Relaxed crystal structures

Zn32Ta15AsO72 (P3), relaxed in r2SCAN:
{"group": "P3", "cell": {"a": 10.33, "c": 14.114}, "sites": [["Zn", "1a", 0, 0, 0], ["Zn", "1a", 0, 0, 0.2136], ["Zn", "1a", 0, 0, 0.4958], ["Zn", "1a", 0, 0, 0.7134], ["Zn", "1b", "1/3", "2/3", 0.1831], ["Zn", "1b", "1/3", "2/3", 0.3975], ["Zn", "1b", "1/3", "2/3", 0.6825], ["Zn", "1b", "1/3", "2/3", 0.8979], ["Zn", "3d", 0.0002, 0.502, 0.0019], ["Zn", "3d", 0.0009, 0.5006, 0.7142], ["Zn", "3d", 0.3327, 0.166, 0.6826], ["Zn", "3d", 0.3341, 0.1674, 0.898], ["Zn", "3d", 0.3336, 0.17, 0.1817], ["Zn", "3d", 0.3387, 0.1686, 0.3925], ["Zn", "3d", 0.4986, 0.0006, 0.4977], ["Zn", "3d", 0.5026, 0.0089, 0.2197], ["Ta", "1c", "2/3", "1/3", 0.0587], ["Ta", "1c", "2/3", "1/3", 0.5577], ["Ta", "1c", "2/3", "1/3", 0.8398], ["Ta", "3d", 0.1649, 0.3345, 0.0585], ["Ta", "3d", 0.1651, 0.8324, 0.5573], ["Ta", "3d", 0.1661, 0.333, 0.3391], ["Ta", "3d", 0.1661, 0.3328, 0.8396], ["As", "1c", "2/3", "1/3", 0.347], ["O", "3d", 0.0045, 0.3436, 0.1172], ["O", "3d", 0.0045, 0.6599, 0.613], ["O", "3d", 0.0077, 0.1625, 0.6141], ["O", "3d", 0.0082, 0.8455, 0.114], ["O", "3d", 0.0209, 0.8305, 0.4473], ["O", "3d", 0.0227, 0.1904, 0.9487], ["O", "3d", 0.0245, 0.3319, 0.4486], ["O", "3d", 0.0244, 0.6915, 0.9489], ["O", "3d", 0.1564, 0.6635, 0.1143], ["O", "3d", 0.1566, 0.4924, 0.6142], ["O", "3d", 0.1655, 0.4763, 0.9491], ["O", "3d", 0.1655, 0.689, 0.4477], ["O", "3d", 0.1752, 0.5039, 0.2834], ["O", "3d", 0.1775, 0.1737, 0.7823], ["O", "3d", 0.1779, 0.6739, 0.783], ["O", "3d", 0.18, 0.006, 0.282], ["O", "3d", 0.3254, 0.3224, 0.2812], ["O", "3d", 0.327, 0.0047, 0.7824], ["O", "3d", 0.4963, 0.3226, 0.7824], ["O", "3d", 0.5061, 0.1621, 0.6124], ["O", "3d", 0.5059, 0.1854, 0.2905], ["O", "3d", 0.5071, 0.3455, 0.1151], ["O", "3d", 0.524, 0.1901, 0.9494], ["O", "3d", 0.5298, 0.3363, 0.4439]]}

BiZn32Ta15O72 (P3), relaxed in r2SCAN:
{"group": "P3", "cell": {"a": 10.362, "c": 14.157}, "sites": [["Bi", "1a", 0, 0, 0], ["Zn", "1b", "1/3", "2/3", 0.0588], ["Zn", "1b", "1/3", "2/3", 0.3439], ["Zn", "1b", "1/3", "2/3", 0.5587], ["Zn", "1b", "1/3", "2/3", 0.8442], ["Zn", "1c", "2/3", "1/3", 0.1608], ["Zn", "1c", "2/3", "1/3", 0.3763], ["Zn", "1c", "2/3", "1/3", 0.6609], ["Zn", "1c", "2/3", "1/3", 0.876], ["Zn", "3d", 0.1664, 0.8315, 0.1615], ["Zn", "3d", 0.1658, 0.8319, 0.6611], ["Zn", "3d", 0.1667, 0.3336, 0.3767], ["Zn", "3d", 0.1675, 0.8313, 0.876], ["Zn", "3d", 0.3342, 0.1669, 0.3448], ["Zn", "3d", 0.3335, 0.167, 0.5594], ["Zn", "3d", 0.334, 0.1674, 0.8434], ["Zn", "3d", 0.3358, 0.1702, 0.0576], ["Ta", "1a", 0, 0, 0.222], ["Ta", "1a", 0, 0, 0.5016], ["Ta", "1a", 0, 0, 0.7199], ["Ta", "3d", 0.0005, 0.499, 0.0014], ["Ta", "3d", 0.0001, 0.4999, 0.501], ["Ta", "3d", 0.4995, 0.0003, 0.2199], ["Ta", "3d", 0.4987, 0, 0.7191], ["O", "3d", 0.0004, 0.3565, 0.6101], ["O", "3d", 0.0003, 0.6412, 0.1113], ["O", "3d", 0.0113, 0.3398, 0.2766], ["O", "3d", 0.0111, 0.6695, 0.7747], ["O", "3d", 0.0106, 0.8403, 0.2773], ["O", "3d", 0.0119, 0.1697, 0.778], ["O", "3d", 0.1431, 0.1429, 0.6108], ["O", "3d", 0.1434, 0.4998, 0.1109], ["O", "3d", 0.1428, 0.642, 0.6099], ["O", "3d", 0.1467, 0.0017, 0.1125], ["O", "3d", 0.1591, 0.6701, 0.2765], ["O", "3d", 0.1601, 0.4885, 0.7757], ["O", "3d", 0.1704, 0.0109, 0.445], ["O", "3d", 0.1707, 0.511, 0.4444], ["O", "3d", 0.171, 0.6576, 0.9442], ["O", "3d", 0.1903, 0.1752, 0.9453], ["O", "3d", 0.3389, 0.0093, 0.9447], ["O", "3d", 0.3405, 0.3295, 0.4447], ["O", "3d", 0.4888, 0.1597, 0.4447], ["O", "3d", 0.4928, 0.3329, 0.9443], ["O", "3d", 0.4991, 0.143, 0.1107], ["O", "3d", 0.5006, 0.3578, 0.61], ["O", "3d", 0.51, 0.1708, 0.7756], ["O", "3d", 0.5114, 0.3409, 0.2767]]}

Zn32Ta15VO72 (P3), relaxed in r2SCAN:
{"group": "P3", "cell": {"a": 10.333, "c": 14.121}, "sites": [["Zn", "1a", 0, 0, 0], ["Zn", "1a", 0, 0, 0.214], ["Zn", "1a", 0, 0, 0.4984], ["Zn", "1a", 0, 0, 0.7133], ["Zn", "1b", "1/3", "2/3", 0.1827], ["Zn", "1b", "1/3", "2/3", 0.3973], ["Zn", "1b", "1/3", "2/3", 0.6822], ["Zn", "1b", "1/3", "2/3", 0.8971], ["Zn", "3d", 0.0022, 0.5031, 0.7143], ["Zn", "3d", 0.3331, 0.168, 0.8968], ["Zn", "3d", 0.3344, 0.1672, 0.183], ["Zn", "3d", 0.335, 0.167, 0.3983], ["Zn", "3d", 0.3361, 0.1689, 0.6805], ["Zn", "3d", 0.4997, 0.0012, 0.2149], ["Zn", "3d", 0.5003, 0.4995, 0.9997], ["Zn", "3d", 0.5007, 0.4957, 0.4979], ["Ta", "1c", "2/3", "1/3", 0.0562], ["Ta", "1c", "2/3", "1/3", 0.3424], ["Ta", "1c", "2/3", "1/3", 0.837], ["Ta", "3d", 0.164, 0.3325, 0.8384], ["Ta", "3d", 0.1663, 0.3343, 0.5573], ["Ta", "3d", 0.1663, 0.8331, 0.3389], ["Ta", "3d", 0.1667, 0.833, 0.0572], ["V", "1c", "2/3", "1/3", 0.5585], ["O", "3d", 0.0053, 0.1629, 0.6134], ["O", "3d", 0.0066, 0.3441, 0.1136], ["O", "3d", 0.0066, 0.8441, 0.1135], ["O", "3d", 0.0078, 0.6622, 0.6142], ["O", "3d", 0.023, 0.1901, 0.9474], ["O", "3d", 0.0242, 0.3344, 0.4487], ["O", "3d", 0.0237, 0.8331, 0.4484], ["O", "3d", 0.0248, 0.6907, 0.9475], ["O", "3d", 0.1528, 0.4927, 0.6147], ["O", "3d", 0.1559, 0.6626, 0.114], ["O", "3d", 0.1655, 0.476, 0.9477], ["O", "3d", 0.1664, 0.69, 0.4487], ["O", "3d", 0.1773, 0.0039, 0.2825], ["O", "3d", 0.1774, 0.1739, 0.7819], ["O", "3d", 0.1777, 0.5042, 0.2826], ["O", "3d", 0.1793, 0.6754, 0.7824], ["O", "3d", 0.3267, 0.323, 0.282], ["O", "3d", 0.3283, 0.0059, 0.7799], ["O", "3d", 0.4956, 0.1739, 0.2826], ["O", "3d", 0.496, 0.3233, 0.7802], ["O", "3d", 0.5069, 0.3448, 0.1126], ["O", "3d", 0.5176, 0.1765, 0.6092], ["O", "3d", 0.5237, 0.1906, 0.9462], ["O", "3d", 0.5241, 0.3318, 0.4488]]}

Zn32Ta15NbO72 (P3), relaxed in r2SCAN:
{"group": "P3", "cell": {"a": 10.344, "c": 14.15}, "sites": [["Zn", "1a", 0, 0, 0], ["Zn", "1a", 0, 0, 0.2145], ["Zn", "1a", 0, 0, 0.4999], ["Zn", "1a", 0, 0, 0.7148], ["Zn", "1b", "1/3", "2/3", 0.0318], ["Zn", "1b", "1/3", "2/3", 0.3169], ["Zn", "1b", "1/3", "2/3", 0.5317], ["Zn", "1b", "1/3", "2/3", 0.8173], ["Zn", "3d", 0.0001, 0.4999, 0.7149], ["Zn", "3d", 0.0007, 0.4999, 0.5001], ["Zn", "3d", 0.3326, 0.1662, 0.5318], ["Zn", "3d", 0.3335, 0.1668, 0.8172], ["Zn", "3d", 0.3336, 0.167, 0.032], ["Zn", "3d", 0.334, 0.1666, 0.316], ["Zn", "3d", 0.5002, 0.0003, 0], ["Zn", "3d", 0.5, 0.4999, 0.2147], ["Ta", "1c", "2/3", "1/3", 0.1572], ["Ta", "1c", "2/3", "1/3", 0.6564], ["Ta", "1c", "2/3", "1/3", 0.8748], ["Ta", "3d", 0.1665, 0.8334, 0.375], ["Ta", "3d", 0.1664, 0.8331, 0.6567], ["Ta", "3d", 0.1667, 0.3335, 0.1566], ["Ta", "3d", 0.1665, 0.3333, 0.8751], ["Nb", "1c", "2/3", "1/3", 0.3766], ["O", "3d", 0.0072, 0.1626, 0.6001], ["O", "3d", 0.0071, 0.3442, 0.0998], ["O", "3d", 0.0068, 0.6624, 0.5999], ["O", "3d", 0.0069, 0.8443, 0.1001], ["O", "3d", 0.0238, 0.1904, 0.2659], ["O", "3d", 0.0237, 0.3332, 0.7658], ["O", "3d", 0.0237, 0.6904, 0.2659], ["O", "3d", 0.0237, 0.8332, 0.7658], ["O", "3d", 0.1557, 0.493, 0.6001], ["O", "3d", 0.1557, 0.6625, 0.1001], ["O", "3d", 0.1667, 0.4762, 0.2658], ["O", "3d", 0.1667, 0.6904, 0.7658], ["O", "3d", 0.1776, 0.0041, 0.9317], ["O", "3d", 0.1778, 0.1736, 0.4319], ["O", "3d", 0.1776, 0.5041, 0.9316], ["O", "3d", 0.1777, 0.6737, 0.4317], ["O", "3d", 0.3264, 0.0042, 0.4316], ["O", "3d", 0.3264, 0.3224, 0.9316], ["O", "3d", 0.4958, 0.1736, 0.9313], ["O", "3d", 0.496, 0.3229, 0.4312], ["O", "3d", 0.5069, 0.1629, 0.5995], ["O", "3d", 0.5071, 0.3445, 0.0997], ["O", "3d", 0.5233, 0.19, 0.2651], ["O", "3d", 0.5238, 0.3334, 0.7655]]}

Zn32Ta15SbO72 (P3), relaxed in r2SCAN:
{"group": "P3", "cell": {"a": 10.347, "c": 14.143}, "sites": [["Zn", "1a", 0, 0, 0], ["Zn", "1a", 0, 0, 0.2142], ["Zn", "1a", 0, 0, 0.4981], ["Zn", "1a", 0, 0, 0.7144], ["Zn", "1b", "1/3", "2/3", 0.1826], ["Zn", "1b", "1/3", "2/3", 0.397], ["Zn", "1b", "1/3", "2/3", 0.6825], ["Zn", "1b", "1/3", "2/3", 0.8979], ["Zn", "3d", 0.0001, 0.5, 0.0007], ["Zn", "3d", 0.0009, 0.4996, 0.4992], ["Zn", "3d", 0.0009, 0.5006, 0.7149], ["Zn", "3d", 0.3324, 0.1665, 0.6831], ["Zn", "3d", 0.3325, 0.1644, 0.3937], ["Zn", "3d", 0.3333, 0.1667, 0.898], ["Zn", "3d", 0.3348, 0.1681, 0.1823], ["Zn", "3d", 0.4998, 0.002, 0.2161], ["Ta", "1c", "2/3", "1/3", 0.0577], ["Ta", "1c", "2/3", "1/3", 0.5597], ["Ta", "1c", "2/3", "1/3", 0.8394], ["Ta", "3d", 0.1664, 0.3333, 0.8396], ["Ta", "3d", 0.1665, 0.8327, 0.3395], ["Ta", "3d", 0.1657, 0.8329, 0.5578], ["Ta", "3d", 0.1666, 0.8331, 0.0581], ["Sb", "1c", "2/3", "1/3", 0.344], ["O", "3d", 0.0057, 0.6609, 0.6138], ["O", "3d", 0.0064, 0.8438, 0.1143], ["O", "3d", 0.0069, 0.3439, 0.1147], ["O", "3d", 0.0075, 0.1627, 0.6147], ["O", "3d", 0.0223, 0.8319, 0.4484], ["O", "3d", 0.0238, 0.1904, 0.9486], ["O", "3d", 0.0238, 0.6903, 0.9486], ["O", "3d", 0.0249, 0.3331, 0.4493], ["O", "3d", 0.1559, 0.4924, 0.6146], ["O", "3d", 0.1556, 0.6624, 0.1143], ["O", "3d", 0.1663, 0.6897, 0.4486], ["O", "3d", 0.1665, 0.4761, 0.9487], ["O", "3d", 0.1768, 0.0032, 0.2828], ["O", "3d", 0.1778, 0.1738, 0.7828], ["O", "3d", 0.1779, 0.5043, 0.2829], ["O", "3d", 0.1779, 0.6739, 0.7828], ["O", "3d", 0.3265, 0.3234, 0.2822], ["O", "3d", 0.3265, 0.0043, 0.7827], ["O", "3d", 0.4903, 0.1711, 0.2848], ["O", "3d", 0.4964, 0.3227, 0.7822], ["O", "3d", 0.5065, 0.1627, 0.6139], ["O", "3d", 0.5079, 0.3458, 0.1144], ["O", "3d", 0.5237, 0.1903, 0.9485], ["O", "3d", 0.5241, 0.3336, 0.4469]]}
